Relaxed structures from a DFT study of these cases:
- a 2-atom Ir cluster on bare rutile TiO2(110)
- a single Ir adatom on bare rutile TiO2(110)
- a 3-atom Ir cluster on bare rutile TiO2(110)
- a 4-atom Ir cluster on bare rutile TiO2(110)
- a 5-atom Ir cluster on bare rutile TiO2(110)
- a 6-atom Ir cluster on bare rutile TiO2(110)

They can include metastable forms and reference structures, such as a clean host or a free molecule. Learned potentials proposed many of the starting structures, and made any amorphous part.

A slab (H12IrO78Ti36, net moment 1 μB), relaxed in r2SCAN+rVV10 with the first 54 atoms held:
127
Lattice="10.9719 0 0 3.3121 10.4601 0 0 0 28.6" pbc="T T F"
H 0.693 0.504 2
H 3.074 2.247 2
H 5.455 3.991 2
H 7.836 5.734 2
H 10.216 7.477 2
H 12.597 9.221 2
H 6.2 1.511 2.433
O 2.484 1.582 2.391
O 4.865 3.325 2.391
H 8.581 3.255 2.433
H 10.962 4.998 2.433
O 7.245 5.068 2.391
H 2.371 6.741 2.433
O 9.626 6.812 2.391
H 4.751 8.485 2.433
O 12.007 8.555 2.391
H 7.132 10.228 2.433
O 3.415 10.298 2.391
O 6.676 0.872 3.001
O 9.057 2.615 3.001
O 11.438 4.358 3.001
O 2.846 6.102 3.001
O 5.227 7.845 3.001
O 7.608 9.588 3.001
Ti 0 0 4.27
Ti 5.486 0 4.27
O 9.032 0.152 4.27
O 4.321 1.591 4.27
Ti 2.381 1.743 4.27
Ti 7.867 1.743 4.27
O 11.413 1.895 4.27
O 6.701 3.335 4.27
Ti 4.761 3.487 4.27
Ti 10.247 3.487 4.27
O 2.821 3.639 4.27
O 9.082 5.078 4.27
Ti 1.656 5.23 4.27
Ti 7.142 5.23 4.27
O 5.202 5.382 4.27
O 11.463 6.822 4.27
Ti 4.037 6.973 4.27
Ti 9.523 6.973 4.27
O 7.583 7.125 4.27
O 2.871 8.565 4.27
Ti 6.417 8.717 4.27
Ti 11.903 8.717 4.27
O 9.964 8.869 4.27
O 5.252 10.308 4.27
O 6.676 0.872 5.538
O 9.057 2.615 5.538
O 11.438 4.358 5.538
O 2.846 6.102 5.538
O 5.227 7.845 5.538
O 7.608 9.588 5.538
O 2.418 1.732 6.313
O 4.773 3.459 6.311
O 7.161 5.202 6.302
O 9.549 6.949 6.304
O 11.929 8.693 6.296
O 3.355 10.45 6.297
Ti 13.174 9.554 7.422
O 8.648 0.692 7.517
Ti 1.293 0.844 7.517
O 11.02 2.44 7.544
Ti 5.966 4.276 7.451
O 4.815 5.925 7.543
Ti 8.372 6.034 7.455
O 7.195 7.654 7.521
Ti 10.774 7.786 7.46
O 9.585 9.402 7.517
Ti 6.725 0.821 7.624
O 4.756 1.017 7.583
Ti 3.595 2.538 7.565
O 7.126 2.761 7.57
O 2.433 4.186 7.564
O 9.501 4.508 7.568
O 11.885 6.254 7.57
O 3.3 8.003 7.565
O 5.68 9.732 7.576
Ti 9.101 2.565 7.679
Ti 11.481 4.305 7.682
Ti 2.89 6.058 7.681
Ti 5.273 7.794 7.665
Ti 7.659 9.529 7.661
O 10.947 0.011 8.82
O 2.39 1.728 8.846
O 7.162 5.234 8.848
O 9.535 6.963 8.843
O 11.915 8.709 8.837
O 4.788 3.503 8.853
O 6.751 0.795 9.504
O 9.087 2.576 9.537
O 11.446 4.329 9.536
O 2.882 6.101 9.532
O 5.283 7.806 9.532
O 7.686 9.489 9.505
Ti 7.167 5.219 10.631
Ti 9.556 6.924 10.63
Ti 11.946 8.685 10.62
Ti 14.274 10.442 10.607
O 4.435 1.592 10.685
Ti 4.761 3.539 10.684
Ti 2.333 1.7 10.826
O 5.182 10.261 10.823
O 2.873 3.622 10.893
O 2.861 8.575 10.939
Ti 8.952 10.378 10.876
O 9.056 0.07 10.979
Ti 7.899 1.757 11.003
O 11.418 1.81 11.018
O 6.714 3.379 10.95
Ti 10.273 3.478 11.018
O 9.079 5.096 10.963
Ti 1.688 5.206 11.003
O 5.276 5.36 10.983
O 11.459 6.833 10.952
Ti 4.049 6.967 11.011
O 7.658 7.093 11.011
Ti 6.42 8.682 10.967
O 10.017 8.782 11.005
O 6.683 0.855 12.044
O 9.071 2.605 12.086
O 11.473 4.33 12.08
O 2.875 6.086 12.077
O 5.253 7.857 12.072
O 7.535 9.78 12.055
Ir 3.9 1.403 12.565

A slab (H12IrO78Ti36, net moment 1 μB), relaxed in r2SCAN+rVV10 with the first 54 atoms held:
127
Lattice="10.9719 0 0 3.3121 10.4601 0 0 0 28.6" pbc="T T F"
H 0.693 0.504 2
H 3.074 2.247 2
H 5.455 3.991 2
H 7.836 5.734 2
H 10.216 7.477 2
H 12.597 9.221 2
H 6.2 1.511 2.433
O 2.484 1.582 2.391
O 4.865 3.325 2.391
H 8.581 3.255 2.433
H 10.962 4.998 2.433
O 7.245 5.068 2.391
H 2.371 6.741 2.433
O 9.626 6.812 2.391
H 4.751 8.485 2.433
O 12.007 8.555 2.391
H 7.132 10.228 2.433
O 3.415 10.298 2.391
O 6.676 0.872 3.001
O 9.057 2.615 3.001
O 11.438 4.358 3.001
O 2.846 6.102 3.001
O 5.227 7.845 3.001
O 7.608 9.588 3.001
Ti 0 0 4.27
Ti 5.486 0 4.27
O 9.032 0.152 4.27
O 4.321 1.591 4.27
Ti 2.381 1.743 4.27
Ti 7.867 1.743 4.27
O 11.413 1.895 4.27
O 6.701 3.335 4.27
Ti 4.761 3.487 4.27
Ti 10.247 3.487 4.27
O 2.821 3.639 4.27
O 9.082 5.078 4.27
Ti 1.656 5.23 4.27
Ti 7.142 5.23 4.27
O 5.202 5.382 4.27
O 11.463 6.822 4.27
Ti 4.037 6.973 4.27
Ti 9.523 6.973 4.27
O 7.583 7.125 4.27
O 2.871 8.565 4.27
Ti 6.417 8.717 4.27
Ti 11.903 8.717 4.27
O 9.964 8.869 4.27
O 5.252 10.308 4.27
O 6.676 0.872 5.538
O 9.057 2.615 5.538
O 11.438 4.358 5.538
O 2.846 6.102 5.538
O 5.227 7.845 5.538
O 7.608 9.588 5.538
O 2.408 1.724 6.311
O 4.778 3.449 6.298
O 7.176 5.208 6.296
O 9.555 6.948 6.307
O 11.932 8.691 6.298
O 3.354 10.443 6.3
Ti 5.972 4.285 7.419
Ti 13.175 9.559 7.427
O 8.641 0.693 7.523
Ti 1.287 0.85 7.549
O 11.021 2.44 7.546
Ti 3.575 2.528 7.547
O 2.431 4.184 7.546
O 4.815 5.925 7.513
Ti 8.381 6.04 7.466
O 7.196 7.655 7.516
Ti 10.769 7.802 7.466
O 9.586 9.405 7.52
Ti 6.72 0.827 7.631
O 4.758 1.018 7.581
O 7.125 2.762 7.572
O 9.508 4.507 7.578
O 11.891 6.252 7.578
Ti 5.273 7.791 7.61
O 3.301 7.996 7.573
O 5.676 9.723 7.577
Ti 9.103 2.565 7.68
Ti 11.483 4.311 7.685
Ti 2.885 6.056 7.68
Ti 7.653 9.537 7.677
O 10.939 0.017 8.823
O 2.401 1.718 8.842
O 4.77 3.543 8.813
O 7.16 5.231 8.837
O 9.538 6.968 8.845
O 11.91 8.712 8.843
O 6.735 0.802 9.523
O 9.099 2.562 9.538
O 11.484 4.313 9.546
O 2.893 6.054 9.539
O 5.29 7.765 9.512
O 7.681 9.492 9.511
Ti 10.962 0.008 10.619
Ti 4.795 3.497 10.605
Ti 7.176 5.201 10.624
Ti 9.565 6.934 10.638
Ti 11.928 8.693 10.63
O 4.444 1.644 10.744
O 5.185 10.192 10.757
Ti 5.589 0.013 10.913
Ti 2.493 1.705 10.903
O 6.721 3.361 10.925
O 2.851 8.57 10.933
Ti 6.394 8.579 10.883
O 9.056 0.074 10.992
Ti 7.913 1.739 11.01
O 11.456 1.804 11.025
Ti 10.297 3.443 11.016
O 2.926 3.588 11.04
O 9.091 5.091 10.95
Ti 1.684 5.187 11.02
O 5.287 5.342 10.979
O 11.462 6.831 10.955
Ti 4.027 6.935 11.006
O 7.659 7.078 11.011
O 9.988 8.799 11.012
O 6.68 0.866 12.058
O 9.079 2.6 12.088
O 11.471 4.325 12.091
O 2.862 6.086 12.09
O 5.255 7.816 12.054
O 7.463 9.789 12.074
Ir 2.65 0.357 12.789

A slab (H12IrO78Ti36, net moment 1 μB), relaxed in r2SCAN+rVV10 with the first 54 atoms held:
127
Lattice="10.9719 0 0 3.3121 10.4601 0 0 0 28.6" pbc="T T F"
H 0.693 0.504 2
H 3.074 2.247 2
H 5.455 3.991 2
H 7.836 5.734 2
H 10.216 7.477 2
H 12.597 9.221 2
H 6.2 1.511 2.433
O 2.484 1.582 2.391
O 4.865 3.325 2.391
H 8.581 3.255 2.433
H 10.962 4.998 2.433
O 7.245 5.068 2.391
H 2.371 6.741 2.433
O 9.626 6.812 2.391
H 4.751 8.485 2.433
O 12.007 8.555 2.391
H 7.132 10.228 2.433
O 3.415 10.298 2.391
O 6.676 0.872 3.001
O 9.057 2.615 3.001
O 11.438 4.358 3.001
O 2.846 6.102 3.001
O 5.227 7.845 3.001
O 7.608 9.588 3.001
Ti 0 0 4.27
Ti 5.486 0 4.27
O 9.032 0.152 4.27
O 4.321 1.591 4.27
Ti 2.381 1.743 4.27
Ti 7.867 1.743 4.27
O 11.413 1.895 4.27
O 6.701 3.335 4.27
Ti 4.761 3.487 4.27
Ti 10.247 3.487 4.27
O 2.821 3.639 4.27
O 9.082 5.078 4.27
Ti 1.656 5.23 4.27
Ti 7.142 5.23 4.27
O 5.202 5.382 4.27
O 11.463 6.822 4.27
Ti 4.037 6.973 4.27
Ti 9.523 6.973 4.27
O 7.583 7.125 4.27
O 2.871 8.565 4.27
Ti 6.417 8.717 4.27
Ti 11.903 8.717 4.27
O 9.964 8.869 4.27
O 5.252 10.308 4.27
O 6.676 0.872 5.538
O 9.057 2.615 5.538
O 11.438 4.358 5.538
O 2.846 6.102 5.538
O 5.227 7.845 5.538
O 7.608 9.588 5.538
O 2.395 1.718 6.313
O 4.774 3.456 6.298
O 7.172 5.21 6.296
O 9.554 6.953 6.304
O 11.939 8.702 6.302
O 3.349 10.453 6.311
Ti 5.966 4.299 7.424
O 8.641 0.694 7.543
Ti 3.567 2.542 7.514
O 2.43 4.186 7.546
O 4.813 5.92 7.517
Ti 8.376 6.055 7.459
O 7.198 7.654 7.515
Ti 10.77 7.821 7.453
O 9.587 9.407 7.521
Ti 13.174 9.58 7.453
Ti 1.266 0.845 7.569
O 4.75 1.019 7.575
O 11.017 2.441 7.566
O 7.117 2.764 7.562
O 9.505 4.513 7.566
O 11.889 6.259 7.566
Ti 5.264 7.796 7.622
O 3.3 7.996 7.567
O 5.678 9.729 7.583
Ti 6.709 0.84 7.661
Ti 9.093 2.577 7.678
Ti 11.475 4.322 7.68
Ti 2.876 6.069 7.678
Ti 7.651 9.544 7.665
O 2.405 1.742 8.844
O 4.773 3.522 8.821
O 7.159 5.226 8.837
O 9.54 6.968 8.843
O 11.906 8.709 8.848
O 14.275 10.449 8.852
O 6.704 0.819 9.532
O 9.056 2.592 9.532
O 11.471 4.352 9.537
O 2.884 6.074 9.536
O 5.288 7.759 9.503
O 7.69 9.492 9.503
Ti 4.791 3.502 10.608
Ti 7.173 5.188 10.62
Ti 9.571 6.936 10.629
Ti 11.914 8.702 10.631
Ti 10.936 0.02 10.688
O 5.231 10.212 10.679
O 4.395 1.653 10.832
Ti 2.446 1.784 10.828
O 11.424 1.849 10.894
O 6.703 3.359 10.944
Ti 6.46 8.552 10.876
Ti 5.531 0.001 10.967
O 9.042 0.086 10.98
Ti 7.882 1.74 11.007
Ti 10.272 3.458 11
O 2.912 3.618 11.014
O 9.083 5.095 10.951
Ti 1.665 5.213 11.017
O 5.282 5.344 10.977
O 11.457 6.841 10.963
Ti 4.025 6.953 11
O 7.66 7.056 11.007
O 2.836 8.579 10.954
O 9.983 8.797 11.01
O 5.252 7.844 12.042
O 6.67 0.859 12.071
O 9.073 2.593 12.075
O 11.465 4.326 12.079
O 2.863 6.095 12.084
O 7.459 9.721 12.053
Ir 2.257 0.191 12.562

A slab (H12IrO78Ti36, net moment 1.5 μB), relaxed in r2SCAN+rVV10 with the first 54 atoms held:
127
Lattice="10.9719 0 0 3.3121 10.4601 0 0 0 28.6" pbc="T T F"
H 0.693 0.504 2
H 3.074 2.247 2
H 5.455 3.991 2
H 7.836 5.734 2
H 10.216 7.477 2
H 12.597 9.221 2
H 6.2 1.511 2.433
O 2.484 1.582 2.391
O 4.865 3.325 2.391
H 8.581 3.255 2.433
H 10.962 4.998 2.433
O 7.245 5.068 2.391
H 2.371 6.741 2.433
O 9.626 6.812 2.391
H 4.751 8.485 2.433
O 12.007 8.555 2.391
H 7.132 10.228 2.433
O 3.415 10.298 2.391
O 6.676 0.872 3.001
O 9.057 2.615 3.001
O 11.438 4.358 3.001
O 2.846 6.102 3.001
O 5.227 7.845 3.001
O 7.608 9.588 3.001
Ti 0 0 4.27
Ti 5.486 0 4.27
O 9.032 0.152 4.27
O 4.321 1.591 4.27
Ti 2.381 1.743 4.27
Ti 7.867 1.743 4.27
O 11.413 1.895 4.27
O 6.701 3.335 4.27
Ti 4.761 3.487 4.27
Ti 10.247 3.487 4.27
O 2.821 3.639 4.27
O 9.082 5.078 4.27
Ti 1.656 5.23 4.27
Ti 7.142 5.23 4.27
O 5.202 5.382 4.27
O 11.463 6.822 4.27
Ti 4.037 6.973 4.27
Ti 9.523 6.973 4.27
O 7.583 7.125 4.27
O 2.871 8.565 4.27
Ti 6.417 8.717 4.27
Ti 11.903 8.717 4.27
O 9.964 8.869 4.27
O 5.252 10.308 4.27
O 6.676 0.872 5.538
O 9.057 2.615 5.538
O 11.438 4.358 5.538
O 2.846 6.102 5.538
O 5.227 7.845 5.538
O 7.608 9.588 5.538
O 2.394 1.737 6.305
O 4.789 3.471 6.304
O 7.169 5.208 6.306
O 9.545 6.954 6.305
O 11.921 8.714 6.305
O 3.324 10.459 6.307
Ti 1.223 0.845 7.469
Ti 6.666 0.843 7.531
Ti 3.575 2.626 7.465
Ti 5.971 4.35 7.473
O 4.817 5.925 7.54
Ti 8.337 6.113 7.469
Ti 10.746 7.816 7.465
O 9.576 9.414 7.538
Ti 13.113 9.58 7.473
O 8.636 0.701 7.59
O 4.742 1.032 7.55
O 11.007 2.435 7.57
Ti 9.092 2.622 7.583
O 7.123 2.767 7.602
O 2.429 4.181 7.559
O 9.492 4.503 7.582
Ti 2.867 6.095 7.644
O 11.88 6.258 7.572
O 7.198 7.67 7.553
O 3.291 8.008 7.552
O 5.674 9.752 7.566
Ti 11.449 4.346 7.739
Ti 5.237 7.832 7.661
Ti 7.624 9.58 7.7
O 4.758 3.491 8.838
O 7.156 5.242 8.844
O 9.539 6.967 8.85
O 11.921 8.693 8.838
O 3.343 10.45 8.845
O 2.394 1.741 8.85
O 6.601 0.789 9.531
O 2.891 6.107 9.525
O 5.244 7.83 9.531
O 9.114 2.63 9.627
O 11.463 4.349 9.574
O 7.627 9.575 9.556
Ti 7.84 1.701 10.535
Ti 0.011 0.007 10.636
Ti 2.399 1.738 10.644
Ti 4.778 3.482 10.63
Ti 7.173 5.21 10.636
Ti 9.544 6.964 10.644
Ti 11.925 8.706 10.631
O 9.055 0.12 10.823
O 6.7 3.336 10.815
O 2.877 3.6 10.946
O 11.465 6.855 10.94
O 7.636 7.073 10.949
O 5.24 10.344 10.943
O 4.304 1.624 10.981
O 11.457 1.86 11.012
O 9.084 5.101 11.005
Ti 1.754 5.279 10.977
O 5.277 5.32 11.005
Ti 4.086 6.986 10.999
O 2.857 8.624 10.999
Ti 6.425 8.699 11.001
O 10.012 8.812 10.988
Ti 8.771 10.417 11.059
Ti 10.375 3.557 11.183
O 11.573 4.436 12.138
O 2.902 6.121 12.078
O 5.252 7.841 12.086
O 7.59 9.554 12.111
O 6.597 0.793 12.251
O 9.479 2.904 12.684
Ir 8.019 1.835 12.952

A slab (H12IrO78Ti36, net moment 1 μB), relaxed in PBEsol with the first 54 atoms held:
127
Lattice="10.9719 0 0 3.3121 10.4601 0 0 0 28.6" pbc="T T F"
H 0.693 0.504 2
H 3.074 2.247 2
H 5.455 3.991 2
H 7.836 5.734 2
H 10.216 7.477 2
H 12.597 9.221 2
H 6.2 1.511 2.433
O 2.484 1.582 2.391
O 4.865 3.325 2.391
H 8.581 3.255 2.433
H 10.962 4.998 2.433
O 7.245 5.068 2.391
H 2.371 6.741 2.433
O 9.626 6.812 2.391
H 4.751 8.485 2.433
O 12.007 8.555 2.391
H 7.132 10.228 2.433
O 3.415 10.298 2.391
O 6.676 0.872 3.001
O 9.057 2.615 3.001
O 11.438 4.358 3.001
O 2.846 6.102 3.001
O 5.227 7.845 3.001
O 7.608 9.588 3.001
Ti 0 0 4.27
Ti 5.486 0 4.27
O 9.032 0.152 4.27
O 4.321 1.591 4.27
Ti 2.381 1.743 4.27
Ti 7.867 1.743 4.27
O 11.413 1.895 4.27
O 6.701 3.335 4.27
Ti 4.761 3.487 4.27
Ti 10.247 3.487 4.27
O 2.821 3.639 4.27
O 9.082 5.078 4.27
Ti 1.656 5.23 4.27
Ti 7.142 5.23 4.27
O 5.202 5.382 4.27
O 11.463 6.822 4.27
Ti 4.037 6.973 4.27
Ti 9.523 6.973 4.27
O 7.583 7.125 4.27
O 2.871 8.565 4.27
Ti 6.417 8.717 4.27
Ti 11.903 8.717 4.27
O 9.964 8.869 4.27
O 5.252 10.308 4.27
O 6.676 0.872 5.538
O 9.057 2.615 5.538
O 11.438 4.358 5.538
O 2.846 6.102 5.538
O 5.227 7.845 5.538
O 7.608 9.588 5.538
O 2.403 1.72 6.314
O 4.779 3.45 6.302
O 7.176 5.21 6.301
O 9.555 6.95 6.309
O 11.931 8.696 6.304
O 3.355 10.447 6.305
Ti 5.983 4.281 7.428
Ti 13.186 9.554 7.442
O 8.637 0.694 7.527
Ti 1.278 0.831 7.549
O 11.023 2.442 7.55
Ti 3.588 2.525 7.521
O 2.432 4.183 7.545
O 4.813 5.921 7.513
Ti 8.389 6.037 7.466
O 7.203 7.662 7.525
Ti 10.781 7.796 7.462
O 9.581 9.406 7.536
O 4.756 1.02 7.578
O 7.127 2.764 7.573
O 9.508 4.506 7.577
O 11.892 6.251 7.573
Ti 5.279 7.782 7.635
O 3.304 7.995 7.572
O 5.673 9.725 7.585
Ti 6.726 0.818 7.652
Ti 9.106 2.561 7.68
Ti 11.488 4.306 7.684
Ti 2.892 6.052 7.674
Ti 7.656 9.535 7.686
O 10.931 0.021 8.827
O 2.41 1.722 8.847
O 4.772 3.533 8.818
O 7.158 5.232 8.837
O 9.542 6.963 8.846
O 11.912 8.706 8.843
O 6.726 0.812 9.531
O 9.099 2.561 9.538
O 11.484 4.322 9.544
O 2.893 6.065 9.534
O 5.3 7.748 9.512
O 7.662 9.522 9.525
Ti 10.895 0.048 10.646
Ti 4.795 3.508 10.609
Ti 7.17 5.209 10.623
Ti 9.568 6.925 10.635
Ti 11.925 8.68 10.63
O 5.138 10.171 10.682
Ti 2.498 1.734 10.81
O 4.446 1.659 10.809
O 6.719 3.367 10.936
Ti 6.439 8.588 10.91
O 9.016 0.067 10.999
Ti 7.894 1.757 11.007
O 11.46 1.826 11.018
Ti 10.293 3.453 11.016
O 2.915 3.587 11.034
O 9.086 5.088 10.955
Ti 1.681 5.195 11.014
O 5.288 5.344 10.989
O 11.46 6.829 10.968
Ti 4.027 6.956 10.991
O 7.666 7.068 11.013
O 2.842 8.585 10.952
O 9.991 8.79 11.011
Ti 8.907 10.454 10.957
O 6.69 0.873 12.075
O 9.081 2.597 12.083
O 11.469 4.338 12.086
O 2.87 6.088 12.075
O 5.26 7.817 12.051
O 7.56 9.709 12.124
Ir 2.472 0.134 12.525

A slab (H12IrO78Ti36, net moment 1 μB), relaxed in rev-vdW-DF2 with the first 54 atoms held:
127
Lattice="10.9719 0 0 3.3121 10.4601 0 0 0 28.6" pbc="T T F"
H 0.693 0.504 2
H 3.074 2.247 2
H 5.455 3.991 2
H 7.836 5.734 2
H 10.216 7.477 2
H 12.597 9.221 2
H 6.2 1.511 2.433
O 2.484 1.582 2.391
O 4.865 3.325 2.391
H 8.581 3.255 2.433
H 10.962 4.998 2.433
O 7.245 5.068 2.391
H 2.371 6.741 2.433
O 9.626 6.812 2.391
H 4.751 8.485 2.433
O 12.007 8.555 2.391
H 7.132 10.228 2.433
O 3.415 10.298 2.391
O 6.676 0.872 3.001
O 9.057 2.615 3.001
O 11.438 4.358 3.001
O 2.846 6.102 3.001
O 5.227 7.845 3.001
O 7.608 9.588 3.001
Ti 0 0 4.27
Ti 5.486 0 4.27
O 9.032 0.152 4.27
O 4.321 1.591 4.27
Ti 2.381 1.743 4.27
Ti 7.867 1.743 4.27
O 11.413 1.895 4.27
O 6.701 3.335 4.27
Ti 4.761 3.487 4.27
Ti 10.247 3.487 4.27
O 2.821 3.639 4.27
O 9.082 5.078 4.27
Ti 1.656 5.23 4.27
Ti 7.142 5.23 4.27
O 5.202 5.382 4.27
O 11.463 6.822 4.27
Ti 4.037 6.973 4.27
Ti 9.523 6.973 4.27
O 7.583 7.125 4.27
O 2.871 8.565 4.27
Ti 6.417 8.717 4.27
Ti 11.903 8.717 4.27
O 9.964 8.869 4.27
O 5.252 10.308 4.27
O 6.676 0.872 5.538
O 9.057 2.615 5.538
O 11.438 4.358 5.538
O 2.846 6.102 5.538
O 5.227 7.845 5.538
O 7.608 9.588 5.538
O 2.408 1.723 6.329
O 4.778 3.446 6.316
O 7.179 5.205 6.313
O 9.559 6.944 6.325
O 11.934 8.688 6.316
O 3.356 10.443 6.316
Ti 5.956 4.305 7.439
Ti 13.164 9.581 7.447
O 8.643 0.692 7.543
O 4.816 5.924 7.534
Ti 8.367 6.06 7.489
O 7.199 7.654 7.536
Ti 10.757 7.822 7.489
O 9.586 9.403 7.541
Ti 1.273 0.871 7.574
O 4.759 1.02 7.609
O 11.021 2.439 7.567
Ti 3.56 2.548 7.572
O 7.127 2.762 7.602
O 2.433 4.183 7.568
O 9.509 4.506 7.609
O 11.891 6.25 7.608
Ti 5.263 7.806 7.641
O 3.302 7.995 7.603
O 5.675 9.723 7.602
Ti 6.711 0.842 7.663
Ti 9.093 2.579 7.716
Ti 11.473 4.325 7.722
Ti 2.876 6.07 7.715
Ti 7.643 9.551 7.712
O 10.936 0.022 8.861
O 2.396 1.723 8.88
O 4.768 3.546 8.85
O 7.159 5.234 8.876
O 9.538 6.969 8.885
O 11.909 8.713 8.882
O 7.682 9.486 9.549
O 6.74 0.794 9.563
O 9.106 2.552 9.584
O 11.49 4.304 9.592
O 2.898 6.048 9.582
O 5.302 7.761 9.553
Ti 4.798 3.493 10.649
Ti 10.954 0.008 10.665
Ti 7.179 5.197 10.669
Ti 9.571 6.926 10.684
Ti 11.931 8.685 10.675
O 4.449 1.634 10.792
O 5.187 10.186 10.798
Ti 2.499 1.701 10.946
Ti 6.403 8.568 10.943
Ti 5.598 0.003 10.966
O 6.724 3.354 10.977
O 9.095 5.081 11.001
O 5.29 5.339 11.035
O 11.469 6.823 11.008
O 2.857 8.565 10.983
O 9.051 0.067 11.055
Ti 7.916 1.735 11.067
O 11.462 1.801 11.098
Ti 10.301 3.439 11.077
O 2.931 3.584 11.105
Ti 1.688 5.181 11.079
Ti 4.03 6.929 11.061
O 7.666 7.073 11.075
O 9.99 8.791 11.069
O 6.682 0.863 12.125
O 5.257 7.808 12.121
O 7.481 9.781 12.147
O 9.081 2.596 12.158
O 11.472 4.326 12.162
O 2.865 6.083 12.158
Ir 2.614 0.322 12.816

A slab (H12Ir2O78Ti36), relaxed in r2SCAN+rVV10 with the first 54 atoms held:
128
Lattice="10.9719 0 0 3.3121 10.4601 0 0 0 28.6" pbc="T T F"
H 0.693 0.504 2
H 3.074 2.247 2
H 5.455 3.991 2
H 7.836 5.734 2
H 10.216 7.477 2
H 12.597 9.221 2
H 6.2 1.511 2.433
O 2.484 1.582 2.391
O 4.865 3.325 2.391
H 8.581 3.255 2.433
H 10.962 4.998 2.433
O 7.245 5.068 2.391
H 2.371 6.741 2.433
O 9.626 6.812 2.391
H 4.751 8.485 2.433
O 12.007 8.555 2.391
H 7.132 10.228 2.433
O 3.415 10.298 2.391
O 6.676 0.872 3.001
O 9.057 2.615 3.001
O 11.438 4.358 3.001
O 2.846 6.102 3.001
O 5.227 7.845 3.001
O 7.608 9.588 3.001
Ti 0 0 4.27
Ti 5.486 0 4.27
O 9.032 0.152 4.27
O 4.321 1.591 4.27
Ti 2.381 1.743 4.27
Ti 7.867 1.743 4.27
O 11.413 1.895 4.27
O 6.701 3.335 4.27
Ti 4.761 3.487 4.27
Ti 10.247 3.487 4.27
O 2.821 3.639 4.27
O 9.082 5.078 4.27
Ti 1.656 5.23 4.27
Ti 7.142 5.23 4.27
O 5.202 5.382 4.27
O 11.463 6.822 4.27
Ti 4.037 6.973 4.27
Ti 9.523 6.973 4.27
O 7.583 7.125 4.27
O 2.871 8.565 4.27
Ti 6.417 8.717 4.27
Ti 11.903 8.717 4.27
O 9.964 8.869 4.27
O 5.252 10.308 4.27
O 6.676 0.872 5.538
O 9.057 2.615 5.538
O 11.438 4.358 5.538
O 2.846 6.102 5.538
O 5.227 7.845 5.538
O 7.608 9.588 5.538
O 2.419 1.743 6.292
O 4.802 3.489 6.316
O 7.146 5.199 6.317
O 9.527 6.948 6.292
O 11.925 8.705 6.295
O 3.331 10.449 6.294
Ti 1.268 0.851 7.418
Ti 10.722 7.782 7.418
O 8.648 0.694 7.528
O 11.025 2.445 7.525
Ti 3.679 2.625 7.481
O 2.425 4.191 7.546
Ti 8.295 6.024 7.482
O 11.88 6.254 7.536
O 7.19 7.677 7.549
O 3.286 8.007 7.539
O 9.568 9.401 7.526
Ti 13.146 9.534 7.45
O 5.677 9.755 7.537
O 4.746 1.018 7.563
Ti 9.106 2.569 7.633
O 7.132 2.757 7.587
Ti 6.003 4.304 7.645
O 9.51 4.505 7.561
O 4.801 5.939 7.57
Ti 2.879 6.05 7.632
Ti 7.643 9.566 7.649
Ti 6.721 0.827 7.666
Ti 11.452 4.336 7.665
Ti 5.26 7.812 7.667
O 2.352 1.741 8.818
O 9.578 6.966 8.819
O 11.921 8.711 8.835
O 3.323 10.454 8.835
O 4.76 3.459 8.851
O 7.174 5.241 8.852
O 6.739 0.775 9.517
O 9.126 2.556 9.52
O 11.461 4.34 9.539
O 2.825 6.12 9.515
O 5.212 7.902 9.513
O 7.629 9.569 9.529
Ti 2.366 1.708 10.595
Ti 9.57 6.983 10.596
Ti 11.916 8.695 10.613
Ti 3.332 10.457 10.613
O 6.779 3.313 10.715
O 5.161 5.374 10.721
O 4.238 1.53 10.828
Ti 4.685 3.412 10.836
Ti 7.252 5.277 10.838
O 7.701 7.157 10.838
Ti 7.984 1.677 10.909
Ti 3.945 7.004 10.906
O 9.08 0.082 11.003
O 11.433 1.822 10.977
O 2.795 3.536 11.002
Ti 10.281 3.476 11.001
O 9.144 5.151 10.994
Ti 12.619 5.206 11
O 11.479 6.867 10.967
O 2.86 8.605 10.989
Ti 6.439 8.718 10.968
O 10.033 8.846 10.986
O 5.217 10.301 10.975
Ti 8.804 10.425 10.969
O 6.609 0.999 12.077
O 9.068 2.607 12.055
O 11.453 4.345 12.087
O 2.866 6.083 12.053
O 5.324 7.689 12.076
O 7.622 9.575 12.06
Ir 6.243 3.103 12.575
Ir 5.697 5.586 12.581
